Relaxed structures: amorphous Al75P25 oxide

A learned potential made each cell by melting and quenching, and DFT then relaxed it at 0 K.

A cell of the glass, with its volume free (Al27O63P9), relaxed in r2SCAN+rVV10:
99
Lattice="10.4348 0 0 0 10.4348 0 0 0 10.4348" pbc="T T T"
Al 2.588 2.72 0.14
O 0.841 2.294 0.196
Al 5.043 0.705 0.284
Al 6.372 6.316 0.32
O 3.208 4.287 0.515
Al 3.937 7.877 0.461
Al 7.875 3.767 0.667
Al 0.993 8.553 0.719
O 6.3 4.57 0.81
Al 8.057 0.641 0.913
O 4.287 9.618 0.853
O 3.553 1.53 0.954
Al 0.229 0.894 1.098
Al 2.108 5.618 1.119
O 4.793 6.475 1.083
O 2.298 7.426 1.124
O 1.548 10.164 1.23
O 6.262 1.345 1.629
Al 4.622 4.721 1.642
O 7.421 7.006 1.732
O 10.233 8.206 1.913
Al 3.119 0.135 2.053
O 0.667 5.434 2.101
O 7.676 9.601 2.057
O 8.541 3.588 2.212
O 9.343 0.891 2.257
P 7.198 8.216 2.593
O 4.982 3.228 2.695
O 3.227 5.273 2.733
Al 9.891 4.35 2.847
Al 0.19 6.9 2.929
P 5.636 1.909 2.976
O 5.765 8.354 3.087
O 4.61 0.761 3.299
O 0.626 3.107 3.264
O 3.213 9.238 3.331
O 1.882 0.966 3.396
Al 9.028 10.087 3.526
O 9.478 5.832 3.797
O 8.219 8.208 3.808
Al 4.833 9.528 4.101
O 6.578 1.956 4.157
P 1.434 2.227 4.203
Al 1.731 9.472 4.194
Al 3.041 4.678 4.335
O 1.345 7.53 4.32
O 6.894 5.844 4.445
O 0.058 9.688 4.355
O 2.696 2.986 4.605
Al 8.418 6.728 4.875
O 8.705 0.538 5.092
O 4.627 4.852 5.067
O 6.328 9.829 5.141
O 0.604 1.856 5.409
O 1.751 5.387 5.393
P 5.763 5.745 5.445
Al 7.107 0.946 5.561
P 1.179 6.758 5.691
O 1.922 10.206 5.837
O 5.233 7.112 5.856
O 4.145 9.363 5.856
Al 10.301 0.28 5.998
O 10.085 6.781 5.983
Al 6.216 8.513 6.335
O 7.779 7.594 6.353
P 3.24 10.317 6.634
O 3.831 1.294 6.678
O 6.51 5.074 6.666
O 1.881 7.445 6.836
O 10.02 9.251 7.083
O 7.073 1.329 7.22
Al 9.203 7.715 7.393
O 0.03 1.045 7.924
O 4.657 4.034 7.897
Al 4.028 2.393 8.047
O 6.044 9.116 7.963
O 2.933 9.86 8.036
P 6.026 4.681 8.12
Al 2.282 8.224 8.404
O 10.299 3.966 8.483
O 9.634 6.401 8.467
O 7.055 3.686 8.572
Al 6.943 1.927 8.813
Al 0.655 2.435 8.767
O 2.458 2.554 8.786
O 8.373 8.786 8.823
Al 10.036 9.931 8.765
O 6.081 5.921 8.954
O 5.159 1.722 9.247
P 6.9 9.03 9.204
P 10.091 5.241 9.345
O 3.567 7.566 9.251
O 0.842 8.714 9.376
O 0.981 5.587 10.007
O 6.804 10.412 9.954
O 6.381 8.043 10.19
O 7.928 2.156 10.31
O 8.934 4.986 10.323
O 9.561 0.092 10.371

A cell of the glass, with its volume free (Al27O63P9), relaxed in r2SCAN+rVV10:
99
Lattice="10.5478 0 0 0 10.5478 0 0 0 10.5478" pbc="T T T"
O 9.468 8.691 0.104
Al 7.827 3.874 0.402
P 1.891 4.011 0.586
O 8.878 5.344 0.72
Al 10.229 1.965 0.768
O 3.465 7.544 0.906
O 3.229 0.619 1.016
O 6.094 1.117 1.135
O 1.195 2.753 1.119
O 4.976 5.565 1.337
O 8.98 2.954 1.485
O 7.576 9.514 1.501
Al 9.361 9.448 1.64
O 10.047 0.512 1.718
O 2.07 4.979 1.743
O 6.699 3.894 1.849
Al 4.528 1.44 1.865
P 4.293 6.945 1.951
P 9.082 5.944 2.091
O 8.127 7.128 2.2
O 4.371 3.169 2.283
O 10.493 6.426 2.281
P 5.346 4.324 2.361
O 5.454 7.731 2.504
Al 6.784 0.226 2.566
Al 1.568 6.282 2.918
O 3.426 6.453 3.132
O 8.719 4.96 3.23
O 5.087 0.637 3.335
O 8.021 1.266 3.305
Al 8.556 3.066 3.279
Al 7.015 7.849 3.332
O 1.593 8.08 3.285
O 9.807 9.049 3.307
Al 9.939 0.789 3.518
O 5.34 4.969 3.721
O 1.078 0.005 3.804
P 0.713 9.08 3.983
O 6.988 9.478 3.967
O 10.096 2.475 4.064
O 1.73 5.532 4.636
Al 3.785 5.55 4.673
O 7.355 6.901 4.779
O 7.684 3.635 4.884
Al 4.907 0.411 5.075
Al 8.199 5.352 5.195
O 9.41 0.393 5.263
Al 7.786 10.258 5.311
O 3.63 4.005 5.395
O 9.935 5.614 5.427
O 4.278 9.378 5.445
O 0.544 8.741 5.461
O 4.243 6.877 5.652
O 6.543 0.873 5.76
P 0.755 5.086 5.831
O 3.92 1.614 5.857
Al 10.233 2.137 5.867
Al 7.103 2.534 6.136
O 0.714 3.587 6.06
P 4.134 3.02 6.418
P 4.39 8.191 6.421
O 8.418 9.02 6.436
Al 7.372 7.589 6.459
Al 10.164 9.812 6.537
O 5.628 3.269 6.71
O 0.503 0.97 6.946
O 8.688 2.368 6.96
O 7.759 5.962 7.018
O 5.831 8.218 6.963
O 1.261 5.722 7.113
O 3.351 8.3 7.501
O 3.307 3.238 7.672
O 0.048 9.526 8.217
Al 9.092 2.763 8.635
O 9.517 4.452 8.635
Al 0.748 0.572 8.659
Al 8.323 5.821 8.736
Al 0.54 5.718 8.757
O 9.728 6.898 8.78
O 2.477 1.057 9.196
Al 3.627 2.495 9.192
O 4.348 6.405 9.173
Al 3.237 7.708 9.232
O 5.113 1.756 9.277
O 1.539 7.248 9.398
Al 0.113 8.276 9.431
O 7.307 10.301 9.375
O 10.272 1.74 9.527
O 6.987 4.882 9.661
O 7.125 7.375 9.664
O 7.778 2.497 9.78
Al 5.863 6.178 9.787
O 3.659 9.41 9.8
Al 6.561 1.183 9.941
O 1.108 4.626 10.001
Al 7.685 8.918 10.271
P 2.725 10.462 10.313
O 1.272 9.978 10.36
O 3.231 3.545 10.532
